Relaxed point defects in Mg6NiO8 (Fm-3m)

Each is one defect in a periodic cell, named by the atoms that it adds and removes. Nearby atoms may have rearranged, and its site needn't be the most stable one. Unless it was free, the lattice is the bulk crystal's, which may come from another functional.

Li in place of one Mg atom (LiMg35Ni6O48, charge +1, atomic moments summing to 1.8 μB), relaxed in r2SCAN:
90
Lattice="8.3274 -4.1637 4.1637 8.3274 4.1637 -4.1637 4.1637 8.3274 4.1637" pbc="T T T"
Ni 8.333 4.195 -4.133
O 8.334 4.116 -2.281
Mg 4.169 2.09 -2.074
O 6.253 2.081 -2.079
O 10.411 2.087 -2.074
Mg 12.496 2.093 -2.071
Mg 6.268 4.179 -2.07
Mg 10.396 4.182 -2.067
O 10.431 6.252 -2.077
O 1.898 0.014 0.015
O 6.434 0.001 0.002
Ni 8.332 0.003 0.002
O 10.23 0.002 0.001
O 14.767 0.015 0.014
O 8.332 1.9 0.002
Mg 6.254 2.082 0.007
Mg 10.409 2.086 0.007
Mg 14.596 2.096 0.018
O 4.166 2.274 0.007
O 12.499 2.275 0.008
Ni 4.169 4.17 0.006
O 6.069 4.167 0.007
O 10.596 4.168 0.006
Ni 12.496 4.169 0.005
O 14.396 4.17 0.004
O 12.494 6.062 0.002
Mg 6.267 6.244 -0.004
Mg 10.398 6.242 -0.007
Ni 8.335 8.308 -0.021
O 10.228 8.324 -0.003
Mg 10.414 10.415 0.005
O 12.496 10.608 0.002
O 8.334 6.454 0.055
O 8.333 0.002 1.9
O 4.166 4.168 1.901
O 12.499 4.165 1.898
O 8.331 8.337 1.894
O 16.659 8.342 1.908
O 6.254 -2.074 2.088
O 10.413 -2.079 2.08
Mg 6.256 0.007 2.086
Mg 10.41 0.007 2.082
Mg 4.189 2.088 2.087
O 6.255 2.087 2.088
Mg 8.333 2.087 2.087
O 10.411 2.088 2.086
Mg 12.477 2.086 2.087
O 14.564 2.087 2.088
Li 16.654 2.103 2.099
Mg 6.255 4.168 2.092
Mg 10.409 4.167 2.088
Mg 14.595 4.157 2.078
Mg 18.725 4.16 2.08
Mg 4.169 6.248 2.085
Mg 8.332 6.25 2.123
O 10.411 6.249 2.086
Mg 12.497 6.245 2.081
O 6.253 6.254 2.094
O 14.582 6.25 2.084
Mg 16.661 6.286 2.086
Mg 6.25 8.332 2.088
Mg 10.415 8.325 2.086
Mg 14.578 8.333 2.087
Mg 12.496 10.378 2.088
O 4.166 0.009 2.275
O 12.499 0.007 2.274
O 8.332 4.172 2.275
O 16.658 4.219 2.289
O 12.497 8.323 2.266
O 8.331 -2.28 4.116
Mg 10.396 -2.069 4.179
O 10.596 0.008 4.167
O 12.499 1.901 4.167
Mg 6.256 2.088 4.167
Mg 10.41 2.092 4.167
O 8.333 2.275 4.172
O 6.434 4.171 4.173
Ni 8.332 4.173 4.173
O 10.231 4.173 4.171
O 14.769 4.161 4.16
O 8.333 6.072 4.178
O 16.659 6.058 4.173
Mg 14.576 6.25 4.16
Mg 6.252 6.252 4.177
Mg 10.414 6.251 4.169
O 12.495 6.431 4.159
Mg 12.497 6.251 6.214
O 10.413 2.094 6.253
Mg 10.412 4.177 6.252
O 12.496 4.165 6.444

Li in place of one Mg atom (LiMg77Ni13O104, charge -1), relaxed in r2SCAN:
195
Lattice="12.4911 0 -4.1637 4.1637 -12.4911 0 0 4.1637 -12.4911" pbc="T T T"
O 12.489 -4.158 -14.761
O 8.327 0 -14.757
Mg 10.412 -8.326 -14.572
Mg 14.617 -8.29 -14.573
O 10.411 -6.245 -14.574
Mg 12.5 -6.245 -14.573
O 14.521 -6.245 -14.573
Mg 10.411 -4.165 -14.574
Mg 14.616 -4.2 -14.573
O 10.41 -2.081 -14.573
Mg 12.499 -2.09 -14.572
Mg 10.41 0 -14.573
Mg 8.336 2.09 -14.573
O 10.407 2.076 -14.572
Mg 12.491 2.08 -14.585
O 12.49 -8.332 -14.386
O 12.491 -0.003 -14.386
O 6.063 -8.333 -12.497
O 10.591 -8.328 -12.49
Ni 12.492 -8.326 -12.491
O 14.389 -8.33 -12.488
O 4.164 -6.45 -12.534
O 12.489 -6.433 -12.486
Mg 6.204 -6.245 -12.454
Mg 10.41 -6.245 -12.491
Mg 14.616 -6.246 -12.528
O 8.33 -6.058 -12.496
O 6.43 -4.161 -12.494
Ni 8.326 -4.164 -12.491
O 10.228 -4.163 -12.492
O 14.755 -4.158 -12.485
O 8.328 -2.262 -12.492
Mg 2.083 -2.086 -12.484
Mg 6.245 -2.086 -12.485
Mg 10.408 -2.082 -12.491
O 4.164 -1.896 -12.491
O 12.491 -1.899 -12.489
O 2.268 0 -12.493
Ni 4.164 0.001 -12.492
O 6.063 0.001 -12.492
O 10.592 -0.001 -12.49
Ni 12.491 -0.001 -12.49
O 4.164 1.898 -12.493
O 12.491 1.895 -12.491
Mg 2.077 2.087 -12.487
Mg 6.247 2.083 -12.491
Mg 10.41 2.086 -12.498
O 8.327 2.262 -12.49
O 4.164 -8.372 -10.614
O 12.491 -8.329 -10.59
O 8.329 -4.159 -10.597
O 4.165 0.003 -10.596
O 12.49 0 -10.591
Mg 6.202 -8.291 -10.409
Mg 10.408 -8.326 -10.409
Mg 14.574 -8.321 -10.414
Li 4.167 -6.239 -10.412
O 6.296 -6.246 -10.409
Mg 8.318 -6.246 -10.41
O 10.408 -6.245 -10.409
Mg 12.497 -6.245 -10.418
O 14.569 -6.246 -10.403
Mg 6.204 -4.2 -10.409
Mg 10.406 -4.165 -10.411
O 2.08 -2.076 -10.41
Mg 4.164 -2.08 -10.397
O 6.248 -2.076 -10.41
Mg 8.319 -2.09 -10.409
O 10.409 -2.081 -10.408
Mg 12.492 -2.084 -10.41
Mg 2.082 0 -10.409
Mg 6.245 -0.001 -10.409
Mg 10.407 0 -10.41
O 2.084 2.076 -10.409
Mg 4.156 2.09 -10.411
O 6.246 2.081 -10.41
Mg 8.328 2.084 -10.411
O 10.409 2.082 -10.41
O 8.329 -8.333 -10.221
O 12.49 -4.163 -10.226
O 4.164 -4.121 -10.205
O 8.327 0 -10.226
Mg 6.202 -6.246 -8.364
O 12.491 -10.593 -8.328
Mg 14.573 -10.408 -8.327
O 6.429 -8.331 -8.324
Ni 8.326 -8.328 -8.328
O 10.227 -8.329 -8.327
O 14.757 -8.328 -8.328
O 8.329 -6.433 -8.322
Mg 10.406 -6.247 -8.329
Mg 14.572 -6.247 -8.328
O 12.489 -6.063 -8.328
O 4.164 -6.041 -8.283
Ni 4.164 -4.159 -8.322
O 6.063 -4.158 -8.321
O 10.592 -4.165 -8.328
Ni 12.49 -4.165 -8.329
O 12.49 -2.268 -8.328
O 4.164 -2.242 -8.316
Mg 2.087 -2.088 -8.331
Mg 6.24 -2.087 -8.331
Mg 10.409 -2.081 -8.327
O 8.327 -1.897 -8.328
O 1.896 0 -8.326
O 6.431 0.001 -8.327
Ni 8.328 0 -8.328
O 10.225 0 -8.329
Mg 2.081 2.086 -8.334
Mg 6.245 2.082 -8.328
O 4.164 2.261 -8.326
O 8.328 -8.329 -6.426
O 4.163 -4.152 -6.405
O 12.49 -4.166 -6.431
O 8.328 0 -6.43
O 14.571 -10.409 -6.252
Mg 8.32 -6.245 -6.253
Mg 2.087 -4.168 -6.251
Mg 6.24 -4.167 -6.251
Mg 4.164 -10.407 -6.247
O 6.246 -10.409 -6.246
Mg 8.327 -10.407 -6.246
O 10.41 -10.41 -6.246
Mg 12.499 -10.409 -6.238
Mg 6.244 -8.321 -6.25
Mg 10.41 -8.327 -6.246
Mg 14.575 -8.334 -6.241
Mg 4.163 -6.233 -6.244
O 6.248 -6.246 -6.239
O 10.409 -6.245 -6.245
Mg 12.492 -6.248 -6.245
O 14.573 -6.246 -6.246
Mg 10.409 -4.163 -6.244
O 2.078 -2.078 -6.242
Mg 4.164 -2.083 -6.247
O 6.25 -2.079 -6.242
Mg 8.328 -2.082 -6.246
O 10.405 -2.085 -6.249
Mg 12.491 -2.08 -6.244
Mg 2.083 0 -6.247
Mg 6.246 0 -6.247
Mg 10.415 0.004 -6.24
O 4.164 -8.326 -6.06
O 12.491 -8.326 -6.066
O 8.327 -4.163 -6.061
O 4.165 0.002 -6.059
O 12.492 -0.011 -6.086
O 8.329 -10.592 -4.163
Mg 6.247 -10.408 -4.163
Mg 10.412 -10.407 -4.162
O 4.164 -10.225 -4.167
O 12.49 -10.221 -4.169
Ni 4.164 -8.328 -4.164
O 6.062 -8.327 -4.163
O 10.592 -8.326 -4.165
Ni 12.493 -8.327 -4.163
O 14.39 -8.324 -4.167
O 4.163 -6.43 -4.161
O 12.491 -6.425 -4.165
Mg 6.246 -6.247 -4.165
Mg 10.41 -6.246 -4.163
O 8.328 -6.061 -4.163
O 1.896 -4.165 -4.164
O 6.43 -4.164 -4.163
Ni 8.328 -4.163 -4.164
O 10.225 -4.164 -4.164
O 8.328 -2.266 -4.164
Mg 2.082 -2.082 -4.164
Mg 6.247 -2.083 -4.164
Mg 10.415 -2.076 -4.16
O 4.165 -1.896 -4.163
O 12.491 -1.922 -4.175
O 2.268 0.001 -4.164
Ni 4.165 0.002 -4.162
O 6.064 0.001 -4.163
O 10.592 -0.006 -4.17
Ni 12.491 -0.005 -4.168
Mg 14.616 -10.409 -4.127
O 4.164 -8.329 -2.267
O 4.165 -0.001 -2.265
Mg 4.164 -10.422 -2.083
O 6.25 -10.409 -2.087
Mg 8.322 -10.41 -2.074
Mg 6.245 -8.334 -2.077
Mg 4.164 -6.248 -2.08
O 6.246 -6.246 -2.082
Mg 8.327 -6.247 -2.081
Mg 2.081 -4.164 -2.08
Mg 6.248 -4.164 -2.081
O 2.085 -2.086 -2.085
Mg 4.162 -2.08 -2.081
O 6.246 -2.083 -2.083
Mg 2.077 0.004 -2.076
O 8.328 -8.326 -1.902
O 4.165 -4.164 -1.9

Li in place of one Mg atom (LiMg77Ni13O104, atomic moments summing to 0.9 μB), relaxed in r2SCAN:
195
Lattice="12.4911 0 -4.1637 4.1637 -12.4911 0 0 4.1637 -12.4911" pbc="T T T"
O 12.494 -4.166 -14.759
O 8.328 -0.001 -14.757
Mg 14.603 -8.309 -14.571
O 10.405 -6.245 -14.572
Mg 12.48 -6.246 -14.573
O 14.543 -6.245 -14.574
Mg 10.404 -4.164 -14.573
Mg 14.605 -4.183 -14.575
O 10.409 -2.085 -14.572
Mg 12.496 -2.089 -14.57
Mg 10.409 -0.003 -14.573
Mg 8.332 2.085 -14.574
O 10.41 2.078 -14.574
Mg 12.491 2.061 -14.582
O 12.494 -8.327 -14.387
O 12.491 -0.008 -14.389
Ni 4.163 -8.323 -12.487
O 6.061 -8.326 -12.49
O 10.594 -8.325 -12.492
Ni 12.493 -8.325 -12.494
O 14.392 -8.328 -12.492
O 4.163 -6.457 -12.534
O 12.496 -6.431 -12.492
Mg 6.215 -6.243 -12.472
Mg 10.41 -6.245 -12.491
Mg 14.605 -6.248 -12.51
O 8.323 -6.06 -12.491
O 6.426 -4.163 -12.491
Ni 8.325 -4.166 -12.488
O 10.225 -4.166 -12.491
O 14.758 -4.165 -12.491
O 8.325 -2.268 -12.49
Mg 2.084 -2.084 -12.488
Mg 6.244 -2.082 -12.488
Mg 10.408 -2.083 -12.49
O 4.164 -1.894 -12.488
O 12.491 -1.901 -12.489
O 2.267 0.001 -12.49
Ni 4.164 0.003 -12.491
O 6.062 0.003 -12.49
O 10.593 -0.002 -12.492
Ni 12.491 -0.003 -12.491
O 4.164 1.901 -12.493
O 12.491 1.894 -12.494
Mg 2.081 2.086 -12.491
Mg 6.247 2.084 -12.492
Mg 10.411 2.082 -12.495
O 8.33 2.268 -12.493
O 4.163 -8.371 -10.622
O 12.495 -8.326 -10.595
O 8.324 -4.165 -10.596
O 4.163 0.008 -10.593
O 12.49 -0.001 -10.594
Mg 6.215 -8.308 -10.406
Mg 10.414 -8.327 -10.409
Mg 14.576 -8.324 -10.412
Li 4.166 -6.239 -10.411
O 6.275 -6.246 -10.409
Mg 8.338 -6.245 -10.41
O 10.414 -6.246 -10.411
Mg 12.5 -6.244 -10.413
O 14.576 -6.245 -10.406
Mg 6.215 -4.182 -10.411
Mg 10.412 -4.163 -10.409
O 2.083 -2.08 -10.408
Mg 4.164 -2.063 -10.4
O 6.245 -2.078 -10.408
Mg 8.322 -2.085 -10.408
O 10.408 -2.084 -10.408
Mg 12.493 -2.082 -10.408
Mg 2.082 0 -10.409
Mg 6.246 0.003 -10.409
Mg 10.408 -0.001 -10.411
O 2.081 2.08 -10.41
Mg 4.16 2.089 -10.412
O 6.246 2.086 -10.41
Mg 8.33 2.084 -10.411
O 10.41 2.082 -10.411
O 8.325 -8.325 -10.223
O 12.493 -4.164 -10.225
O 4.164 -4.122 -10.199
O 8.326 0.002 -10.225
O 12.491 -10.592 -8.328
Mg 10.409 -10.408 -8.327
Mg 14.572 -10.409 -8.331
O 6.428 -8.328 -8.326
Ni 8.327 -8.324 -8.33
O 10.227 -8.326 -8.328
O 14.758 -8.328 -8.328
O 8.325 -6.432 -8.328
Mg 6.215 -6.247 -8.346
Mg 10.413 -6.246 -8.327
Mg 14.573 -6.246 -8.325
O 12.493 -6.062 -8.328
O 4.165 -6.034 -8.285
Ni 4.165 -4.169 -8.332
O 6.062 -4.163 -8.327
O 10.594 -4.165 -8.328
Ni 12.492 -4.165 -8.328
O 4.164 -2.257 -8.317
O 12.491 -2.268 -8.328
Mg 2.084 -2.086 -8.327
Mg 6.244 -2.084 -8.328
Mg 10.409 -2.081 -8.327
O 8.327 -1.896 -8.327
O 1.897 -0.001 -8.328
O 6.43 0.002 -8.327
Ni 8.327 0.001 -8.328
O 10.225 0.001 -8.33
Mg 2.08 2.083 -8.33
O 4.162 2.269 -8.328
O 8.326 -8.327 -6.431
O 4.164 -4.153 -6.419
O 12.491 -4.166 -6.431
O 8.328 0.001 -6.43
O 6.245 -10.409 -6.246
Mg 8.326 -10.408 -6.247
O 10.41 -10.408 -6.244
Mg 12.496 -10.41 -6.243
O 14.573 -10.411 -6.249
Mg 6.244 -8.324 -6.247
Mg 10.41 -8.327 -6.246
Mg 14.576 -8.331 -6.244
Mg 4.165 -6.236 -6.226
O 6.246 -6.244 -6.242
Mg 8.323 -6.244 -6.248
O 10.41 -6.247 -6.247
Mg 12.494 -6.246 -6.245
O 14.574 -6.247 -6.244
Mg 2.085 -4.164 -6.247
Mg 6.245 -4.163 -6.248
Mg 10.409 -4.164 -6.245
O 2.081 -2.081 -6.244
Mg 4.165 -2.08 -6.244
O 6.248 -2.08 -6.244
Mg 8.328 -2.081 -6.246
O 10.408 -2.083 -6.247
Mg 12.491 -2.084 -6.247
Mg 2.082 0 -6.247
Mg 6.246 0 -6.246
Mg 10.41 0 -6.244
Mg 0 2.083 -6.25
O 4.164 -8.325 -6.061
O 12.493 -8.328 -6.06
O 8.328 -4.164 -6.061
O 4.164 0.002 -6.06
O 12.491 -0.01 -6.072
O 8.326 -10.592 -4.163
Mg 6.246 -10.409 -4.166
Mg 10.406 -10.409 -4.164
O 4.164 -10.225 -4.172
O 12.494 -10.223 -4.163
Ni 4.164 -8.327 -4.164
O 6.061 -8.328 -4.163
O 10.592 -8.329 -4.163
Ni 12.491 -8.331 -4.161
O 14.391 -8.327 -4.165
O 4.164 -6.43 -4.156
O 12.493 -6.432 -4.163
Mg 6.247 -6.246 -4.161
Mg 10.41 -6.247 -4.164
O 8.328 -6.062 -4.163
O 1.898 -4.164 -4.162
O 6.43 -4.164 -4.162
Ni 8.328 -4.164 -4.164
O 10.226 -4.166 -4.163
O 8.328 -2.266 -4.164
Mg 2.082 -2.082 -4.164
Mg 6.247 -2.082 -4.164
Mg 10.41 -2.08 -4.163
O 4.165 -1.895 -4.163
O 12.491 -1.907 -4.174
O 2.266 0.001 -4.164
Ni 4.163 0.001 -4.162
O 6.062 0.001 -4.163
O 10.594 0 -4.164
Mg 14.603 -10.407 -4.145
O 4.164 -8.33 -2.267
O 4.163 0 -2.265
Mg 4.163 -10.418 -2.103
O 6.243 -10.41 -2.085
Mg 8.319 -10.411 -2.079
Mg 6.243 -8.331 -2.08
Mg 4.164 -6.247 -2.077
O 6.245 -6.246 -2.08
Mg 8.325 -6.247 -2.08
Mg 2.082 -4.164 -2.08
Mg 6.247 -4.163 -2.08
O 2.083 -2.083 -2.083
Mg 4.163 -2.081 -2.083
O 6.247 -2.08 -2.082
Mg 2.08 0 -2.08
Mg 6.243 0 -2.082
O 8.324 -8.329 -1.896
O 4.165 -4.163 -1.897

Al in place of one Ni atom (AlMg36Ni5O48, charge +1, atomic moments summing to 1.8 μB), loosely relaxed in r2SCAN:
90
Lattice="8.3274 -4.1637 4.1637 8.3274 4.1637 -4.1637 4.1637 8.3274 4.1637" pbc="T T T"
O 8.326 4.154 -2.258
Mg 6.246 4.154 -2.081
Mg 10.409 4.157 -2.082
Mg 8.329 6.241 -2.086
O 10.407 6.238 -2.082
O 8.326 1.891 0
Mg 6.25 2.078 0
Mg 10.403 2.078 -0.001
Mg 14.576 2.079 -0.007
O 4.168 2.268 0.003
O 12.489 2.267 -0.002
Ni 4.165 4.162 -0.001
O 6.059 4.164 0.006
O 10.595 4.16 0.001
Ni 12.492 4.16 -0.002
O 14.388 4.163 -0.003
O 12.489 6.057 -0.004
Mg 6.247 6.243 -0.001
Mg 10.407 6.239 0.005
O 8.324 6.429 0.004
Ni 8.328 8.325 -0.001
O 10.222 8.319 -0.003
Mg 10.409 10.405 0.004
O 12.488 10.584 0.006
O 8.33 -0.002 1.894
O 4.161 4.157 1.896
O 12.496 4.159 1.895
O 8.332 8.321 1.893
O 16.652 8.326 1.894
Mg 6.254 -0.002 2.079
Mg 10.407 0 2.079
Mg 4.168 2.075 2.08
O 6.248 2.078 2.084
Mg 8.329 2.077 2.079
O 10.409 2.083 2.079
Mg 12.488 2.079 2.075
O 14.577 2.078 2.076
Mg 2.083 4.161 2.081
Mg 6.243 4.156 2.086
Mg 10.411 4.16 2.081
Mg 14.578 4.167 2.075
Mg 4.164 6.247 2.084
O 6.243 6.244 2.087
Mg 8.333 6.245 2.087
O 10.412 6.238 2.082
Mg 12.492 6.246 2.082
O 14.573 6.244 2.077
Mg 16.652 6.249 2.082
Mg 10.414 8.321 2.083
Mg 14.566 8.324 2.082
Mg 8.329 10.407 2.081
O 10.402 10.403 2.083
Mg 12.486 10.404 2.083
O 14.575 10.407 2.082
O 4.169 -0.003 2.268
O 12.49 0.002 2.269
O 8.325 4.164 2.266
O 16.66 4.166 2.266
O 12.49 8.325 2.268
O 8.333 -2.259 4.155
Mg 10.412 -2.082 4.157
O 10.598 0.004 4.165
O 12.497 1.894 4.157
Mg 6.247 2.079 4.162
Mg 10.414 2.085 4.156
O 8.332 2.265 4.165
O 6.431 4.16 4.164
Ni 8.328 4.162 4.163
O 10.225 4.163 4.16
O 14.762 4.159 4.156
O 8.332 6.056 4.164
O 16.653 6.055 4.159
Mg 6.245 6.243 4.169
Mg 10.418 6.246 4.161
Mg 14.571 6.245 4.16
O 12.495 6.43 4.162
Al 4.165 8.326 4.163
O 6.08 8.327 4.161
O 10.593 8.325 4.164
Ni 12.491 8.324 4.162
O 14.391 8.325 4.162
O 18.905 8.322 4.164
O 10.413 2.084 6.243
Mg 10.412 4.165 6.244
Mg 14.575 4.168 6.242
Mg 8.329 6.244 6.245
O 10.41 6.243 6.243
Mg 12.498 6.246 6.241
O 14.583 6.247 6.242
O 12.495 4.169 6.42

Al in place of one Ni atom (AlMg36Ni5O48, atomic moments summing to 0.9 μB), relaxed in r2SCAN:
90
Lattice="8.3274 -4.1637 4.1637 8.3274 4.1637 -4.1637 4.1637 8.3274 4.1637" pbc="T T T"
O 8.328 4.148 -2.246
Mg 6.254 4.153 -2.088
Mg 10.405 4.151 -2.086
Mg 8.33 6.233 -2.093
O 10.408 6.242 -2.083
O 8.327 1.893 0.003
Mg 6.249 2.078 0.002
Mg 10.408 2.079 -0.002
Mg 14.58 2.075 -0.013
O 4.165 2.269 0.002
O 12.493 2.268 0
Ni 4.165 4.165 0.001
O 6.059 4.164 0.005
O 10.597 4.161 0.001
Ni 12.492 4.162 0.001
O 14.388 4.163 -0.002
O 12.49 6.062 -0.002
Mg 6.247 6.242 -0.001
Mg 10.408 6.236 0.002
O 8.325 6.426 0.001
Ni 8.328 8.323 -0.003
O 10.222 8.319 -0.004
Mg 10.417 10.411 0.007
O 12.491 10.572 0.011
O 8.329 0.001 1.894
O 4.162 4.159 1.898
O 12.495 4.16 1.9
O 8.328 8.322 1.893
O 16.656 8.323 1.892
Mg 6.249 -0.002 2.08
Mg 10.407 0 2.079
Mg 4.165 2.073 2.079
O 6.246 2.08 2.083
Mg 8.329 2.078 2.079
O 10.412 2.082 2.081
Mg 12.492 2.078 2.073
O 14.579 2.078 2.078
Mg 2.083 4.162 2.08
Mg 6.244 4.159 2.088
Mg 10.41 4.161 2.08
Mg 14.577 4.165 2.073
O 6.243 6.245 2.084
Mg 8.329 6.245 2.088
O 10.41 6.241 2.081
Mg 12.493 6.244 2.081
O 14.576 6.243 2.079
Mg 16.656 6.25 2.082
Mg 4.164 6.253 2.09
Mg 10.413 8.323 2.082
Mg 14.571 8.326 2.08
Mg 8.329 10.407 2.081
O 10.403 10.4 2.089
Mg 12.493 10.403 2.084
O 14.58 10.399 2.089
O 4.165 -0.001 2.27
O 12.492 0 2.269
O 8.325 4.162 2.262
O 16.659 4.163 2.264
O 12.491 8.321 2.268
O 8.33 -2.248 4.15
Mg 10.404 -2.089 4.155
O 10.599 0.003 4.164
O 12.496 1.898 4.16
Mg 6.247 2.079 4.163
Mg 10.413 2.086 4.16
O 8.331 2.261 4.163
O 6.433 4.159 4.162
Ni 8.328 4.161 4.161
O 10.224 4.161 4.16
O 14.762 4.158 4.156
O 8.328 6.055 4.161
O 16.656 6.054 4.159
Mg 6.24 6.247 4.175
Mg 10.413 6.243 4.164
Mg 14.571 6.244 4.16
O 12.493 6.43 4.158
Al 4.165 8.325 4.163
O 6.066 8.325 4.164
O 10.593 8.325 4.162
Ni 12.492 8.325 4.163
O 14.391 8.324 4.162
O 18.918 8.324 4.161
O 10.413 2.082 6.245
Mg 10.415 4.173 6.247
Mg 14.567 4.171 6.25
Mg 8.329 6.243 6.244
Mg 12.491 6.247 6.241
O 10.405 6.252 6.237
O 14.582 6.251 6.237
O 12.492 4.174 6.408

Al in place of one Ni atom (AlMg78Ni12O104, charge -1), relaxed in r2SCAN:
195
Lattice="12.4911 0 -4.1637 4.1637 -12.4911 0 0 4.1637 -12.4911" pbc="T T T"
O 12.488 -4.16 -14.756
O 8.325 -0.002 -14.756
Mg 14.591 -8.328 -14.592
O 10.409 -6.246 -14.573
Mg 12.497 -6.249 -14.576
O 14.563 -6.236 -14.561
Mg 10.409 -4.166 -14.572
Mg 14.576 -4.17 -14.576
O 10.41 -2.083 -14.574
Mg 12.492 -2.08 -14.571
Mg 10.413 0.005 -14.575
Mg 8.334 2.086 -14.576
O 10.4 2.071 -14.562
Mg 12.492 2.101 -14.591
O 12.487 -8.327 -14.382
O 12.491 -0.002 -14.38
O 6.088 -8.327 -12.49
O 10.587 -8.327 -12.489
Ni 12.489 -8.328 -12.49
O 14.381 -8.327 -12.488
O 4.164 -6.404 -12.49
O 12.488 -6.43 -12.489
Mg 6.227 -6.265 -12.491
Mg 10.408 -6.244 -12.492
Mg 14.576 -6.249 -12.496
O 8.33 -6.055 -12.491
O 6.436 -4.162 -12.491
Ni 8.328 -4.163 -12.491
O 10.229 -4.161 -12.491
O 14.756 -4.161 -12.488
O 8.33 -2.262 -12.49
Mg 6.247 -2.084 -12.49
Mg 10.41 -2.08 -12.493
O 4.165 -1.904 -12.491
O 12.491 -1.902 -12.488
O 2.273 -0.004 -12.491
Ni 4.164 -0.002 -12.491
O 6.065 -0.003 -12.491
O 10.594 -0.002 -12.488
Ni 12.492 0 -12.488
O 4.166 1.89 -12.491
O 12.491 1.891 -12.487
Mg 2.062 2.101 -12.492
Mg 6.244 2.081 -12.492
Mg 10.413 2.086 -12.497
O 8.324 2.265 -12.488
O 4.163 -8.327 -10.568
O 12.488 -8.328 -10.589
O 8.329 -4.161 -10.593
O 4.166 -0.003 -10.593
O 12.491 -0.002 -10.587
Mg 6.226 -8.327 -10.428
Mg 10.407 -8.327 -10.407
Mg 14.571 -8.329 -10.411
Mg 4.164 -6.264 -10.428
O 6.256 -6.235 -10.398
Mg 8.322 -6.249 -10.413
O 10.41 -6.245 -10.41
Mg 12.493 -6.247 -10.41
O 14.575 -6.246 -10.408
Mg 6.242 -4.169 -10.413
Mg 10.409 -4.163 -10.408
O 2.082 -2.082 -10.41
Mg 4.162 -2.083 -10.408
O 6.244 -2.081 -10.408
Mg 8.327 -2.082 -10.409
O 10.409 -2.081 -10.41
Mg 12.49 -2.084 -10.406
Mg 2.078 0.006 -10.412
Mg 6.244 0.002 -10.41
Mg 10.408 0.002 -10.408
O 2.093 2.072 -10.399
Mg 4.159 2.085 -10.413
O 6.247 2.083 -10.409
Mg 8.33 2.082 -10.409
O 10.41 2.082 -10.409
O 8.33 -8.327 -10.218
O 4.163 -4.161 -10.218
O 12.491 -4.166 -10.229
O 8.325 0 -10.229
O 12.488 -10.592 -8.33
Mg 14.577 -10.412 -8.32
O 6.436 -8.327 -8.324
Ni 8.328 -8.328 -8.326
O 10.229 -8.327 -8.325
O 14.756 -8.325 -8.33
O 8.329 -6.429 -8.325
Mg 6.242 -6.249 -8.332
Mg 10.409 -6.245 -8.327
Mg 14.573 -6.246 -8.324
O 4.163 -6.054 -8.325
O 12.491 -6.065 -8.33
Ni 4.163 -4.163 -8.327
O 6.062 -4.161 -8.325
O 10.593 -4.166 -8.329
Ni 12.491 -4.164 -8.327
O 4.164 -2.262 -8.324
O 12.491 -2.273 -8.329
Mg 2.082 -2.082 -8.33
Mg 6.246 -2.082 -8.327
Mg 10.413 -2.078 -8.322
O 8.325 -1.898 -8.329
O 1.898 -0.002 -8.324
O 6.425 0 -8.329
Ni 8.327 0 -8.328
O 10.218 0 -8.33
Mg 2.078 2.085 -8.333
Mg 6.246 2.082 -8.327
O 4.166 2.265 -8.325
O 8.33 -8.327 -6.425
O 4.164 -4.161 -6.425
O 12.491 -4.166 -6.436
O 8.325 0 -6.436
O 14.562 -10.399 -6.254
O 10.399 -2.092 -6.256
O 6.244 -10.409 -6.245
Mg 8.324 -10.409 -6.245
O 10.408 -10.411 -6.245
Mg 12.496 -10.412 -6.241
Mg 6.247 -8.329 -6.247
Mg 10.41 -8.329 -6.244
Mg 14.576 -8.333 -6.241
Mg 4.164 -6.244 -6.248
O 6.246 -6.246 -6.244
Mg 8.328 -6.245 -6.245
O 10.41 -6.246 -6.246
Mg 12.493 -6.244 -6.246
O 14.573 -6.245 -6.244
Mg 2.082 -4.164 -6.245
Mg 6.246 -4.164 -6.245
Mg 10.413 -4.158 -6.241
O 2.08 -2.081 -6.246
Mg 4.161 -2.08 -6.244
O 6.244 -2.082 -6.244
Mg 8.333 -2.078 -6.242
Mg 12.491 -2.063 -6.226
Mg 2.083 0.001 -6.243
Mg 6.248 0 -6.247
Mg 10.429 0.001 -6.226
Mg 0 2.082 -6.245
O 4.164 -8.325 -6.067
O 12.489 -8.324 -6.061
O 8.325 -4.166 -6.061
O 4.167 0.001 -6.065
O 12.491 0 -6.088
O 8.331 -10.593 -4.166
Mg 6.242 -10.413 -4.157
Mg 10.411 -10.408 -4.162
Mg 14.592 -10.428 -4.162
O 4.164 -10.218 -4.167
O 12.489 -10.217 -4.163
Ni 4.163 -8.327 -4.166
O 6.061 -8.325 -4.167
O 10.589 -8.324 -4.163
Ni 12.491 -8.325 -4.162
O 14.382 -8.324 -4.163
O 4.163 -6.425 -4.166
O 12.489 -6.423 -4.163
Mg 6.244 -6.247 -4.161
Mg 10.407 -6.243 -4.164
O 8.325 -6.065 -4.164
O 1.898 -4.166 -4.166
O 6.425 -4.166 -4.164
Ni 8.327 -4.164 -4.163
O 10.218 -4.166 -4.163
O 8.324 -2.272 -4.163
Mg 2.079 -2.078 -4.158
Mg 6.247 -2.083 -4.162
Mg 10.428 -2.062 -4.163
O 4.167 -1.898 -4.166
O 12.491 -1.923 -4.163
O 2.274 0 -4.166
Ni 4.166 0.001 -4.163
O 6.067 0 -4.165
O 10.568 0 -4.163
O 4.163 -8.325 -2.274
O 4.167 0 -2.272
Mg 4.163 -10.429 -2.063
O 6.255 -10.398 -2.091
Mg 8.321 -10.413 -2.079
Mg 6.242 -8.333 -2.079
Mg 4.162 -6.247 -2.083
O 6.245 -6.244 -2.08
Mg 8.327 -6.245 -2.082
Mg 2.079 -4.157 -2.078
Mg 6.245 -4.161 -2.082
O 2.092 -2.091 -2.093
Mg 4.157 -2.078 -2.078
O 6.246 -2.081 -2.081
Mg 2.063 0.001 -2.062
Mg 6.245 0 -2.082
O 8.33 -8.325 -1.898
O 4.166 -4.167 -1.898
Mg 2.082 -6.246 0
Al 0.001 0 0
